Relaxed structures from a DFT study of Mn on W's site in free-standing monolayer 2H-WS2

They can include metastable forms and reference structures, such as a clean host or a free molecule. Learned potentials proposed many of the starting structures, and made any amorphous part.

A slab (MnS72W35, charge +2, net moment 1 μB), relaxed in r2SCAN+rVV10:
108
Lattice="19.0199 0 0 -9.5099 16.4717 0 0 0 19" pbc="T T F"
S 3.163 1.826 7.939
S 6.337 1.83 7.939
S 9.509 1.831 7.939
S 12.683 1.831 7.938
S 15.859 1.826 7.936
S -1.579 4.572 7.935
S 1.58 4.57 7.936
S 4.753 4.572 7.939
S 7.925 4.576 7.94
S 11.096 4.575 7.939
S 14.266 4.573 7.938
S -3.17 7.317 7.94
S 0 7.319 7.939
S 3.171 7.317 7.941
S 6.342 7.32 7.939
S 9.51 7.321 7.939
S 12.679 7.321 7.939
S -4.759 10.067 7.94
S -1.586 10.066 7.94
S 1.588 10.064 7.94
S 4.759 10.067 7.94
S 7.927 10.069 7.938
S 11.094 10.068 7.938
S -6.339 12.818 7.935
S -3.17 12.812 7.939
S 0 12.812 7.94
S 3.172 12.812 7.938
S 6.342 12.818 7.934
S 9.511 12.821 7.937
S -4.761 15.554 7.935
S -1.588 15.559 7.94
S 1.588 15.559 7.939
S 4.761 15.554 7.933
S 0.001 1.759 7.997
S -7.984 15.591 7.996
S 7.988 15.593 7.996
Mn 0.003 -0.001 9.501
W 6.333 0.001 9.501
W 9.512 0.002 9.5
W 12.686 0.004 9.499
W -1.581 2.75 9.5
W 1.581 2.747 9.501
W 4.752 2.742 9.502
W 7.923 2.747 9.501
W 11.095 2.743 9.5
W 14.272 2.742 9.499
W 0.002 5.486 9.501
W 3.169 5.485 9.501
W 6.338 5.488 9.501
W 9.512 5.49 9.5
W 12.681 5.492 9.5
W 15.85 5.483 9.5
W -4.755 8.234 9.5
W -1.586 8.235 9.5
W 1.585 8.231 9.501
W 4.759 8.234 9.5
W 7.925 8.239 9.5
W 11.094 8.236 9.5
W -6.345 10.987 9.5
W -3.173 10.98 9.5
W 0.003 10.98 9.5
W 3.173 10.984 9.5
W 6.344 10.984 9.5
W 9.512 10.987 9.5
W -7.92 13.727 9.5
W -4.756 13.728 9.5
W -1.586 13.73 9.5
W 1.586 13.727 9.499
W 4.761 13.728 9.499
W 7.921 13.73 9.5
W -6.339 16.468 9.501
W 6.339 16.466 9.499
S 0 1.759 11.004
S -7.984 15.59 11.005
S 7.987 15.593 11.003
S 3.163 1.826 11.064
S 6.338 1.83 11.063
S 9.51 1.831 11.061
S 12.683 1.831 11.061
S 15.858 1.825 11.062
S -1.579 4.572 11.066
S 1.58 4.571 11.066
S 4.754 4.573 11.063
S 7.925 4.576 11.061
S 11.096 4.575 11.061
S 14.266 4.572 11.061
S -3.17 7.317 11.06
S 0 7.319 11.062
S 3.171 7.318 11.061
S 6.342 7.32 11.062
S 9.51 7.321 11.061
S 12.679 7.321 11.061
S -4.759 10.067 11.06
S -1.585 10.066 11.06
S 1.588 10.065 11.06
S 4.759 10.067 11.061
S 7.927 10.069 11.062
S 11.094 10.068 11.062
S -6.34 12.818 11.066
S -3.17 12.811 11.061
S 0.001 12.813 11.06
S 3.173 12.813 11.06
S 6.342 12.818 11.065
S 9.51 12.821 11.063
S -4.76 15.553 11.067
S -1.587 15.559 11.061
S 1.589 15.559 11.06
S 4.762 15.554 11.064

A slab (MnS72W35, charge +2, net moment 1 μB), relaxed in r2SCAN+rVV10:
108
Lattice="19.0199 0 0 -9.5099 16.4717 0 0 0 19" pbc="T T F"
S 3.163 1.826 7.938
S 6.338 1.83 7.939
S 9.509 1.83 7.938
S 12.683 1.832 7.938
S 15.859 1.825 7.936
S -1.579 4.573 7.935
S 1.581 4.57 7.935
S 4.753 4.572 7.938
S 7.924 4.576 7.939
S 11.097 4.574 7.939
S 14.265 4.572 7.938
S -3.169 7.317 7.939
S -0.001 7.318 7.939
S 3.171 7.318 7.94
S 6.342 7.319 7.939
S 9.509 7.321 7.939
S 12.679 7.321 7.938
S -4.759 10.066 7.939
S -1.586 10.066 7.939
S 1.588 10.064 7.94
S 4.758 10.066 7.939
S 7.927 10.069 7.937
S 11.094 10.068 7.938
S -6.34 12.818 7.934
S -3.17 12.811 7.939
S -0.001 12.812 7.939
S 3.172 12.813 7.938
S 6.343 12.818 7.934
S 9.51 12.82 7.937
S -4.761 15.553 7.935
S -1.588 15.56 7.94
S 1.589 15.558 7.939
S 4.761 15.553 7.933
S 0 1.759 7.996
S -7.984 15.59 7.996
S 7.987 15.593 7.996
W 6.332 0 9.501
W 9.513 0 9.5
W 12.686 0.005 9.499
W 1.58 2.746 9.501
W 4.753 2.741 9.501
W 7.924 2.748 9.5
W 11.093 2.743 9.499
W 14.273 2.741 9.499
W -1.581 2.751 9.5
W 0.003 5.485 9.5
W 3.169 5.486 9.501
W 6.336 5.487 9.5
W 9.513 5.488 9.5
W 12.681 5.493 9.5
W 15.848 5.483 9.5
W -4.754 8.233 9.5
W -1.585 8.237 9.5
W 1.583 8.231 9.5
W 4.76 8.233 9.5
W 7.926 8.241 9.5
W 11.092 8.235 9.5
W -6.345 10.988 9.5
W -3.175 10.979 9.5
W 0.004 10.979 9.5
W 3.173 10.985 9.5
W 6.343 10.984 9.5
W 9.512 10.986 9.5
W -7.921 13.726 9.5
W -4.755 13.727 9.5
W -1.586 13.732 9.5
W 1.584 13.726 9.499
W 4.761 13.727 9.499
W 7.921 13.731 9.5
Mn -9.505 16.469 9.5
W -6.338 16.468 9.501
W 6.337 16.466 9.499
S 0 1.759 11.004
S -7.984 15.59 11.005
S 7.987 15.593 11.003
S 3.163 1.826 11.064
S 6.338 1.83 11.063
S 9.509 1.83 11.062
S 12.683 1.831 11.061
S 15.859 1.824 11.063
S -1.579 4.573 11.065
S 1.581 4.57 11.066
S 4.753 4.572 11.063
S 7.924 4.576 11.061
S 11.097 4.574 11.061
S 14.265 4.572 11.061
S -3.17 7.317 11.061
S -0.001 7.318 11.062
S 3.171 7.318 11.061
S 6.342 7.32 11.062
S 9.509 7.321 11.061
S 12.679 7.321 11.062
S -4.759 10.066 11.06
S -1.586 10.066 11.06
S 1.588 10.064 11.06
S 4.758 10.067 11.061
S 7.927 10.07 11.062
S 11.094 10.068 11.062
S -6.34 12.818 11.066
S -3.169 12.811 11.061
S 0 12.812 11.06
S 3.172 12.813 11.061
S 6.342 12.818 11.065
S 9.509 12.82 11.063
S -4.761 15.553 11.067
S -1.587 15.56 11.061
S 1.589 15.558 11.06
S 4.761 15.553 11.064

A slab (MnS72W35, charge +1), relaxed in r2SCAN+rVV10:
108
Lattice="19.0199 0 0 -9.5099 16.4717 0 0 0 19" pbc="T T F"
S 3.16 1.824 7.936
S 6.337 1.83 7.936
S 9.51 1.83 7.936
S 12.683 1.83 7.937
S 15.859 1.824 7.937
S -1.58 4.569 7.936
S 1.578 4.569 7.935
S 4.752 4.572 7.936
S 7.924 4.574 7.936
S 11.095 4.574 7.937
S 14.266 4.572 7.937
S -3.171 7.316 7.938
S -0.001 7.319 7.937
S 3.17 7.316 7.938
S 6.34 7.32 7.936
S 9.509 7.321 7.936
S 12.678 7.319 7.936
S -4.759 10.066 7.937
S -1.586 10.064 7.937
S 1.586 10.065 7.937
S 4.758 10.067 7.938
S 7.926 10.068 7.937
S 11.092 10.068 7.936
S -6.342 12.818 7.934
S -3.17 12.811 7.936
S 0.001 12.812 7.937
S 3.171 12.812 7.937
S 6.342 12.82 7.936
S 9.509 12.822 7.936
S -4.762 15.553 7.934
S -1.587 15.558 7.937
S 1.588 15.558 7.938
S 4.764 15.554 7.936
S 0 1.751 7.999
S -7.992 15.594 7.998
S 7.994 15.597 8
Mn 0.002 0 9.501
W 6.334 0.001 9.499
W 9.51 0.001 9.5
W 12.687 0.002 9.501
W -1.577 2.74 9.501
W 1.577 2.741 9.5
W 4.749 2.741 9.499
W 7.923 2.744 9.499
W 11.096 2.744 9.5
W 14.27 2.741 9.501
W -0.001 5.487 9.5
W 3.168 5.483 9.5
W 6.338 5.489 9.499
W 9.509 5.49 9.5
W 12.68 5.489 9.5
W 15.85 5.483 9.5
W -1.586 8.233 9.5
W 1.585 8.233 9.5
W 4.756 8.234 9.5
W 7.925 8.237 9.5
W 11.094 8.236 9.5
W 14.262 8.234 9.5
W -3.172 10.981 9.499
W 0 10.98 9.5
W 3.172 10.981 9.5
W 6.345 10.986 9.5
W 9.509 10.987 9.5
W 12.674 10.985 9.499
W -7.924 13.734 9.5
W -4.757 13.727 9.499
W -1.586 13.727 9.499
W 1.587 13.727 9.5
W 4.758 13.728 9.501
W 7.925 13.735 9.501
W -6.346 16.466 9.5
W 6.347 16.467 9.501
S 0 1.751 11.002
S -7.99 15.594 11.002
S 7.995 15.596 11.002
S 3.16 1.824 11.064
S 6.336 1.83 11.063
S 9.509 1.83 11.063
S 12.683 1.83 11.064
S 15.859 1.824 11.065
S -1.58 4.569 11.065
S 1.578 4.569 11.065
S 4.753 4.572 11.063
S 7.923 4.574 11.063
S 11.094 4.575 11.063
S 14.266 4.572 11.064
S -3.171 7.317 11.062
S -0.001 7.319 11.063
S 3.17 7.316 11.062
S 6.34 7.32 11.063
S 9.509 7.32 11.063
S 12.678 7.32 11.063
S -4.759 10.067 11.062
S -1.586 10.065 11.062
S 1.586 10.065 11.062
S 4.758 10.067 11.062
S 7.926 10.068 11.063
S 11.093 10.068 11.063
S -6.342 12.818 11.064
S -3.171 12.811 11.062
S 0 12.812 11.062
S 3.171 12.811 11.064
S 6.342 12.819 11.065
S 9.51 12.822 11.065
S -4.762 15.553 11.065
S -1.588 15.558 11.062
S 1.588 15.558 11.062
S 4.763 15.554 11.066

A slab (MnS72W35, charge +1, net moment 2 μB), relaxed in r2SCAN+rVV10:
108
Lattice="19.0199 0 0 -9.5099 16.4717 0 0 0 19" pbc="T T F"
S 3.162 1.82 7.938
S 6.339 1.828 7.934
S 9.502 1.831 7.935
S 12.663 1.835 7.936
S 15.824 1.844 7.939
S -1.587 4.582 7.922
S 1.577 4.562 7.932
S 4.751 4.57 7.937
S 7.92 4.577 7.936
S 11.087 4.58 7.937
S 14.252 4.587 7.936
S -3.171 7.319 7.938
S 0.002 7.315 7.939
S 3.171 7.315 7.936
S 6.339 7.321 7.935
S 9.506 7.324 7.936
S 12.675 7.326 7.935
S -4.75 10.061 7.936
S -1.579 10.061 7.936
S 1.591 10.062 7.936
S 4.76 10.068 7.937
S 7.927 10.071 7.937
S 11.096 10.067 7.935
S -6.319 12.799 7.933
S -3.156 12.803 7.934
S 0.007 12.807 7.936
S 3.176 12.812 7.939
S 6.347 12.824 7.933
S 9.514 12.822 7.939
S -4.735 15.544 7.932
S -1.578 15.553 7.935
S 1.586 15.557 7.937
S 4.748 15.553 7.922
S -0.019 1.729 8.021
S -7.906 15.545 7.96
S 8.002 15.622 8.021
W 6.348 -0.001 9.499
W 9.511 0.001 9.5
W 12.68 0.004 9.5
W 15.791 0.02 9.5
W 1.576 2.742 9.499
W 4.752 2.737 9.499
W 7.92 2.746 9.499
W 11.082 2.748 9.5
W 14.247 2.755 9.5
W 17.387 2.785 9.5
W -0.002 5.477 9.5
W 3.164 5.482 9.499
W 6.335 5.49 9.499
W 9.504 5.494 9.5
W 12.671 5.5 9.5
W 15.846 5.488 9.5
W -1.584 8.233 9.5
W 1.588 8.231 9.499
W 4.757 8.234 9.499
W 7.923 8.239 9.499
W 11.091 8.239 9.5
W 14.264 8.234 9.5
W -6.335 10.974 9.5
W -3.163 10.975 9.5
W 0.006 10.977 9.5
W 3.175 10.98 9.499
W 6.344 10.99 9.499
W 9.516 10.987 9.5
W -7.896 13.713 9.499
W -4.737 13.715 9.499
W -1.577 13.723 9.499
W 1.587 13.726 9.5
W 4.765 13.734 9.5
W 7.923 13.735 9.5
Mn -9.363 16.385 9.5
W -6.315 16.453 9.499
S -0.018 1.73 10.979
S -7.906 15.545 11.038
S 8.002 15.622 10.98
S 3.162 1.82 11.06
S 6.339 1.828 11.064
S 9.502 1.831 11.064
S 12.663 1.835 11.064
S 15.824 1.844 11.062
S -1.586 4.582 11.078
S 1.577 4.562 11.067
S 4.751 4.57 11.061
S 7.919 4.577 11.063
S 11.086 4.58 11.063
S 14.252 4.587 11.064
S -3.17 7.319 11.063
S 0.002 7.314 11.06
S 3.171 7.315 11.062
S 6.339 7.321 11.063
S 9.505 7.324 11.063
S 12.675 7.326 11.065
S -4.75 10.061 11.064
S -1.579 10.061 11.064
S 1.591 10.062 11.063
S 4.76 10.067 11.062
S 7.927 10.071 11.061
S 11.096 10.067 11.065
S -6.319 12.8 11.066
S -3.156 12.803 11.065
S 0.007 12.807 11.063
S 3.176 12.812 11.06
S 6.347 12.824 11.067
S 9.514 12.822 11.061
S -4.735 15.544 11.066
S -1.578 15.554 11.063
S 1.585 15.557 11.062
S 4.747 15.553 11.078

A slab (MnS72W35, net moment 1 μB), relaxed in r2SCAN+rVV10:
108
Lattice="19.0199 0 0 -9.5099 16.4717 0 0 0 19" pbc="T T F"
S 3.205 1.85 7.925
S 6.355 1.833 7.937
S 9.517 1.831 7.937
S 12.685 1.827 7.936
S 15.865 1.816 7.94
S -1.57 4.557 7.935
S 1.588 4.564 7.929
S 4.766 4.586 7.937
S 7.934 4.58 7.937
S 11.102 4.576 7.938
S 14.273 4.568 7.938
S -3.168 7.313 7.939
S 0.001 7.312 7.939
S 3.17 7.316 7.937
S 6.344 7.326 7.937
S 9.515 7.326 7.938
S 12.683 7.322 7.937
S -4.761 10.071 7.939
S -1.59 10.063 7.937
S 1.579 10.06 7.937
S 4.749 10.061 7.937
S 7.925 10.071 7.936
S 11.093 10.075 7.938
S -6.348 12.833 7.935
S -3.177 12.815 7.939
S -0.008 12.808 7.937
S 3.156 12.803 7.935
S 6.32 12.802 7.932
S 9.506 12.83 7.941
S 4.737 15.543 7.932
S -4.763 15.564 7.929
S -1.589 15.558 7.937
S 1.578 15.553 7.937
S 0.02 1.722 8.013
S -8.008 15.627 8.013
S 7.92 15.553 7.972
W 6.337 0 9.5
W 9.507 0 9.5
W 3.199 0.051 9.5
W -1.565 2.734 9.499
W 1.644 2.744 9.5
W 7.936 2.749 9.5
W 11.102 2.744 9.5
W 14.273 2.736 9.499
W 4.775 2.756 9.5
W -3.16 5.477 9.499
W 0.007 5.477 9.5
W 3.169 5.488 9.5
W 6.35 5.498 9.5
W 9.517 5.494 9.5
W 12.687 5.49 9.499
W -4.755 8.235 9.5
W -1.585 8.231 9.5
W 1.585 8.23 9.5
W 4.754 8.233 9.5
W 7.928 8.242 9.5
W 11.099 8.241 9.5
W -6.347 10.996 9.5
W -3.174 10.983 9.5
W -0.006 10.977 9.5
W 3.163 10.975 9.5
W 6.334 10.977 9.5
W 9.506 10.992 9.5
W -7.924 13.748 9.5
W -4.763 13.738 9.5
W -1.59 13.729 9.5
W 1.577 13.722 9.5
W 4.738 13.716 9.499
W 7.893 13.719 9.499
W 6.318 16.447 9.499
Mn 9.403 16.41 9.499
W 3.164 16.468 9.499
S 0.02 1.722 10.986
S -8.008 15.627 10.987
S 7.92 15.553 11.027
S 3.205 1.85 11.075
S 6.356 1.833 11.063
S 9.517 1.831 11.063
S 12.685 1.827 11.063
S 15.865 1.816 11.058
S -1.57 4.557 11.064
S 1.588 4.564 11.071
S 4.766 4.587 11.063
S 7.934 4.58 11.063
S 11.102 4.576 11.062
S 14.273 4.568 11.061
S -3.168 7.312 11.06
S 0 7.312 11.06
S 3.17 7.316 11.063
S 6.344 7.326 11.063
S 9.515 7.326 11.062
S 12.683 7.322 11.062
S -4.761 10.071 11.06
S -1.59 10.062 11.062
S 1.579 10.06 11.062
S 4.749 10.061 11.063
S 7.925 10.071 11.063
S 11.093 10.075 11.061
S -6.348 12.833 11.065
S -3.177 12.815 11.06
S -0.008 12.808 11.062
S 3.157 12.803 11.064
S 6.32 12.802 11.067
S 9.506 12.83 11.058
S 4.738 15.543 11.067
S -4.763 15.564 11.071
S -1.589 15.558 11.063
S 1.578 15.553 11.062

A slab (MnS72W35, net moment 1 μB), relaxed in r2SCAN+rVV10:
108
Lattice="19.0199 0 0 -9.5099 16.4717 0 0 0 19" pbc="T T F"
S 0.009 1.803 7.92
S 3.18 1.835 7.884
S 6.349 1.832 7.898
S 9.517 1.831 7.908
S 12.688 1.828 7.917
S 15.861 1.804 7.935
S -1.583 4.573 7.901
S 1.587 4.586 7.89
S 4.761 4.581 7.898
S 7.931 4.578 7.906
S 11.1 4.575 7.911
S 14.268 4.567 7.912
S -3.171 7.318 7.905
S 0 7.323 7.9
S 3.173 7.323 7.902
S 6.345 7.325 7.907
S 9.512 7.324 7.911
S 12.679 7.32 7.909
S -4.757 10.065 7.905
S -1.586 10.065 7.902
S 1.585 10.066 7.905
S 4.756 10.067 7.91
S 7.928 10.073 7.916
S 11.09 10.072 7.912
S -6.34 12.814 7.901
S -3.167 12.809 7.9
S 0.001 12.811 7.905
S 3.17 12.811 7.914
S 6.337 12.817 7.931
S 9.494 12.833 7.934
S -7.944 15.578 7.92
S -4.744 15.552 7.89
S -1.581 15.557 7.902
S 1.587 15.556 7.911
S 4.759 15.551 7.931
S 7.97 15.582 8.011
Mn 0.084 0.048 9.388
W 3.183 0.001 9.444
W 1.592 2.755 9.444
W 6.341 0.001 9.461
W 9.509 0 9.469
W 4.759 2.747 9.456
W 7.928 2.746 9.467
W 11.099 2.745 9.475
W 14.273 2.741 9.482
W -1.573 2.756 9.478
W -3.167 5.488 9.469
W 0.003 5.492 9.461
W 3.172 5.49 9.461
W 6.343 5.492 9.466
W 9.513 5.492 9.472
W 12.684 5.49 9.473
W -4.754 8.236 9.469
W -1.585 8.235 9.465
W 1.585 8.235 9.465
W 4.755 8.234 9.469
W 7.927 8.238 9.474
W 11.097 8.239 9.473
W -6.34 10.984 9.469
W -3.17 10.981 9.465
W -0.002 10.98 9.467
W 3.166 10.978 9.473
W 6.336 10.977 9.479
W 9.511 10.989 9.482
W -7.91 13.73 9.478
W -4.752 13.727 9.461
W -1.585 13.726 9.465
W 1.581 13.724 9.473
W 4.744 13.72 9.491
W 7.904 13.726 9.518
W 3.165 16.47 9.48
W 6.33 16.452 9.519
S 0.002 1.775 10.963
S 3.166 1.827 11.009
S 6.338 1.831 11.024
S 9.509 1.83 11.033
S 12.681 1.831 11.042
S 15.866 1.829 11.049
S -1.575 4.583 11.034
S 1.585 4.569 11.023
S 4.755 4.573 11.024
S 7.926 4.575 11.031
S 11.097 4.576 11.036
S 14.271 4.577 11.038
S -3.167 7.321 11.03
S 0.001 7.32 11.026
S 3.169 7.316 11.028
S 6.34 7.319 11.033
S 9.512 7.322 11.035
S 12.683 7.322 11.034
S -4.754 10.068 11.03
S -1.587 10.065 11.029
S 1.58 10.061 11.031
S 4.749 10.059 11.037
S 7.927 10.066 11.041
S 11.099 10.07 11.037
S -6.328 12.816 11.033
S -3.17 12.812 11.026
S -0.006 12.809 11.031
S 3.155 12.802 11.043
S 9.517 12.825 11.049
S -7.972 15.585 10.962
S -4.76 15.558 11.023
S -1.59 15.557 11.028
S 1.576 15.554 11.037
S 6.318 12.793 11.058
S 4.728 15.546 11.058
S 7.849 15.513 11.116

A slab (MnS72W35, net moment 3 μB), relaxed in r2SCAN+rVV10:
108
Lattice="19.0199 0 0 -9.5099 16.4717 0 0 0 19" pbc="T T F"
S 6.342 1.83 7.946
S 9.505 1.831 7.938
S 12.667 1.832 7.929
S 15.843 1.84 7.924
S -1.58 4.588 7.927
S 1.586 4.568 7.944
S 4.756 4.571 7.947
S 7.924 4.577 7.94
S 11.091 4.58 7.935
S 14.261 4.584 7.932
S -3.169 7.321 7.937
S 0.003 7.317 7.942
S 3.17 7.315 7.94
S 6.341 7.32 7.937
S 9.51 7.325 7.936
S 12.678 7.325 7.935
S -4.749 10.063 7.938
S -1.582 10.061 7.939
S 1.583 10.059 7.936
S 4.75 10.059 7.933
S 7.928 10.071 7.932
S 11.098 10.072 7.935
S -6.317 12.806 7.945
S -3.159 12.805 7.942
S -0.001 12.805 7.937
S 3.156 12.801 7.929
S 6.322 12.798 7.92
S 9.518 12.835 7.936
S -4.73 15.55 7.948
S 4.709 15.543 7.908
S 7.861 15.544 7.9
S -1.58 15.553 7.941
S 1.573 15.552 7.933
S -0.005 1.769 8.015
S 3.169 1.822 7.963
S -7.893 15.552 7.98
W 6.357 -0.001 9.51
W 9.511 0 9.502
W 12.666 -0.001 9.492
W 4.761 2.743 9.514
W 7.927 2.748 9.505
W 11.091 2.747 9.497
W 14.256 2.747 9.489
W 1.584 2.757 9.52
W 17.404 2.783 9.498
W -3.17 5.491 9.499
W 0.002 5.486 9.505
W 3.17 5.489 9.508
W 6.342 5.493 9.504
W 9.51 5.495 9.499
W 12.677 5.495 9.497
W -4.754 8.234 9.5
W -1.584 8.233 9.502
W 1.587 8.233 9.503
W 4.755 8.234 9.5
W 7.926 8.241 9.497
W 11.094 8.242 9.498
W -6.333 10.974 9.503
W -3.164 10.975 9.504
W 0.002 10.975 9.502
W 3.167 10.976 9.497
W 6.334 10.978 9.492
W 9.512 10.994 9.494
W -7.894 13.718 9.509
W -4.733 13.719 9.511
W -1.578 13.721 9.505
W 1.581 13.721 9.498
W 4.742 13.722 9.483
W 7.9 13.739 9.469
W -6.296 16.455 9.527
W 6.289 16.46 9.453
Mn -9.232 16.465 9.574
S -0.004 1.794 11.032
S 15.84 1.817 11.035
S 6.333 12.815 11.043
S 9.496 12.835 11.048
S 4.743 15.549 11.049
S 7.953 15.586 10.967
S 3.177 1.832 11.08
S 6.351 1.832 11.073
S 9.513 1.832 11.065
S 12.675 1.83 11.056
S -1.588 4.586 11.075
S 1.586 4.582 11.078
S 4.76 4.579 11.07
S 7.928 4.58 11.065
S 11.094 4.579 11.06
S 14.26 4.575 11.057
S -3.171 7.319 11.063
S 0.001 7.32 11.065
S 3.172 7.322 11.067
S 6.343 7.326 11.063
S 9.51 7.327 11.061
S 12.677 7.323 11.061
S -4.75 10.059 11.066
S -1.581 10.06 11.067
S 1.587 10.063 11.065
S 4.755 10.066 11.06
S 7.926 10.076 11.056
S 11.091 10.072 11.061
S -6.319 12.795 11.072
S -3.154 12.8 11.072
S 0.006 12.805 11.066
S 3.169 12.807 11.057
S -7.854 15.53 11.1
S -4.714 15.544 11.084
S -1.571 15.552 11.07
S 1.584 15.553 11.061

A slab (MnS72W35, charge +1, net moment 2 μB), relaxed in HSE06:
108
Lattice="18.9535 0 0 -9.4768 16.4142 0 0 0 19" pbc="T T F"
S 3.155 1.815 7.946
S 6.319 1.823 7.941
S 9.47 1.825 7.94
S 12.619 1.828 7.94
S 15.77 1.838 7.946
S -1.582 4.577 7.925
S 1.574 4.557 7.935
S 4.737 4.557 7.942
S 7.893 4.561 7.941
S 11.048 4.564 7.941
S 14.203 4.572 7.94
S -3.16 7.297 7.941
S 0.003 7.294 7.943
S 3.161 7.292 7.942
S 6.317 7.295 7.941
S 9.473 7.298 7.941
S 12.631 7.3 7.94
S -4.731 10.025 7.94
S -1.573 10.027 7.94
S 1.584 10.028 7.941
S 4.742 10.031 7.942
S 7.899 10.034 7.942
S 11.058 10.03 7.94
S -6.291 12.75 7.935
S -3.143 12.758 7.94
S 0.007 12.763 7.94
S 3.161 12.765 7.943
S 6.317 12.772 7.935
S 9.482 12.774 7.946
S -4.71 15.487 7.935
S -1.571 15.499 7.94
S 1.577 15.502 7.941
S 4.721 15.496 7.925
S -0.018 1.75 8.019
S -7.865 15.484 7.963
S 7.952 15.554 8.019
W 9.477 0.002 9.5
W 12.631 0.003 9.5
W 15.725 0.013 9.5
W 1.577 2.75 9.5
W 4.738 2.731 9.5
W 7.894 2.737 9.5
W 11.045 2.739 9.5
W 14.195 2.747 9.5
W 17.328 2.789 9.5
W -0.001 5.465 9.5
W 3.156 5.466 9.5
W 6.315 5.472 9.5
W 9.471 5.475 9.5
W 12.627 5.48 9.5
W 15.79 5.474 9.5
W -1.578 8.206 9.5
W 1.583 8.205 9.5
W 4.74 8.206 9.5
W 7.895 8.209 9.5
W 11.054 8.209 9.5
W 14.214 8.205 9.5
W -6.31 10.933 9.5
W -3.151 10.936 9.5
W 0.006 10.939 9.5
W 3.162 10.94 9.5
W 6.32 10.948 9.5
W 9.481 10.945 9.5
W -7.858 13.651 9.5
W -4.719 13.667 9.5
W -1.57 13.675 9.5
W 1.581 13.678 9.5
W 4.743 13.683 9.5
W 7.884 13.673 9.5
Mn -9.34 16.334 9.501
W -6.274 16.394 9.501
W -3.147 16.412 9.5
S -0.018 1.75 10.981
S -7.865 15.484 11.038
S 7.952 15.554 10.981
S 3.155 1.815 11.055
S 6.319 1.823 11.06
S 9.471 1.825 11.06
S 12.619 1.828 11.06
S 15.769 1.838 11.054
S -1.582 4.577 11.075
S 1.574 4.557 11.065
S 4.737 4.557 11.058
S 7.893 4.561 11.059
S 11.048 4.564 11.059
S 14.203 4.572 11.06
S -3.16 7.297 11.059
S 0.002 7.294 11.057
S 3.16 7.292 11.059
S 6.317 7.295 11.06
S 9.473 7.298 11.059
S 12.631 7.3 11.06
S -4.731 10.025 11.06
S -1.573 10.027 11.06
S 1.584 10.028 11.06
S 4.742 10.031 11.059
S 7.899 10.034 11.058
S 11.058 10.03 11.06
S -6.291 12.75 11.066
S -3.143 12.757 11.061
S 0.007 12.763 11.06
S 3.161 12.765 11.057
S 6.317 12.772 11.065
S 9.482 12.774 11.055
S -4.71 15.487 11.066
S -1.571 15.499 11.06
S 1.577 15.502 11.059
S 4.721 15.496 11.075

A slab (MnS72W35, net moment 1 μB), relaxed in HSE06:
108
Lattice="18.9535 0 0 -9.4768 16.4142 0 0 0 19" pbc="T T F"
S 3.198 1.847 7.928
S 6.335 1.827 7.942
S 9.483 1.825 7.941
S 12.639 1.821 7.941
S 15.807 1.812 7.949
S -1.567 4.553 7.936
S 1.585 4.551 7.935
S 4.75 4.572 7.942
S 7.906 4.564 7.941
S 11.063 4.561 7.942
S 14.221 4.554 7.942
S -3.157 7.29 7.943
S 0.001 7.289 7.943
S 3.158 7.291 7.94
S 6.322 7.3 7.941
S 9.481 7.3 7.942
S 12.638 7.297 7.941
S -4.742 10.035 7.943
S -1.584 10.028 7.941
S 1.572 10.025 7.941
S 4.731 10.024 7.941
S 7.897 10.034 7.941
S 11.055 10.038 7.942
S -6.318 12.781 7.936
S -3.164 12.77 7.943
S -0.009 12.763 7.941
S 3.142 12.757 7.94
S 6.29 12.752 7.934
S 9.473 12.783 7.949
S -4.744 15.511 7.935
S -1.583 15.504 7.941
S 1.57 15.499 7.941
S 4.713 15.485 7.934
S 0.016 1.736 8.01
S 7.879 15.491 7.975
S -7.966 15.56 8.01
W 6.318 0 9.5
W 9.473 0 9.5
W 3.191 0.056 9.5
W -1.562 2.743 9.5
W 1.644 2.735 9.5
W 4.761 2.749 9.5
W 7.909 2.74 9.5
W 11.062 2.735 9.5
W 14.22 2.729 9.5
W -3.151 5.462 9.5
W 0.005 5.462 9.5
W 3.159 5.472 9.5
W 6.328 5.479 9.5
W 9.484 5.475 9.5
W 12.642 5.472 9.5
W -4.738 8.207 9.5
W -1.58 8.204 9.5
W 1.58 8.202 9.5
W 4.737 8.204 9.5
W 7.9 8.212 9.5
W 11.06 8.212 9.5
W -3.162 10.944 9.5
W -0.006 10.939 9.5
W 3.15 10.936 9.5
W 6.309 10.936 9.5
W 9.474 10.95 9.5
W -6.322 10.954 9.5
W -7.882 13.689 9.5
W -4.744 13.688 9.5
W -1.584 13.681 9.5
W 1.569 13.674 9.5
W 4.718 13.666 9.5
W 7.854 13.655 9.5
W 3.149 16.41 9.5
W 6.277 16.388 9.5
Mn 9.385 16.362 9.5
S 0.016 1.737 10.99
S 7.879 15.491 11.025
S -7.966 15.56 10.989
S 3.198 1.847 11.072
S 6.335 1.827 11.058
S 9.483 1.825 11.058
S 12.639 1.821 11.058
S 15.807 1.812 11.051
S -1.567 4.553 11.063
S 1.585 4.551 11.065
S 4.75 4.572 11.058
S 7.906 4.564 11.059
S 11.063 4.561 11.057
S 14.221 4.554 11.057
S -3.157 7.29 11.056
S 0.001 7.289 11.056
S 3.158 7.292 11.059
S 6.322 7.3 11.058
S 9.481 7.3 11.057
S 12.639 7.297 11.058
S -4.742 10.035 11.056
S -1.584 10.028 11.058
S 1.572 10.025 11.058
S 4.731 10.024 11.058
S 7.897 10.034 11.058
S 11.055 10.038 11.057
S -6.318 12.781 11.064
S -3.164 12.77 11.056
S -0.009 12.763 11.058
S 3.142 12.757 11.06
S 6.29 12.752 11.066
S 9.473 12.783 11.051
S -4.744 15.511 11.065
S -1.583 15.503 11.059
S 1.57 15.499 11.058
S 4.713 15.485 11.066
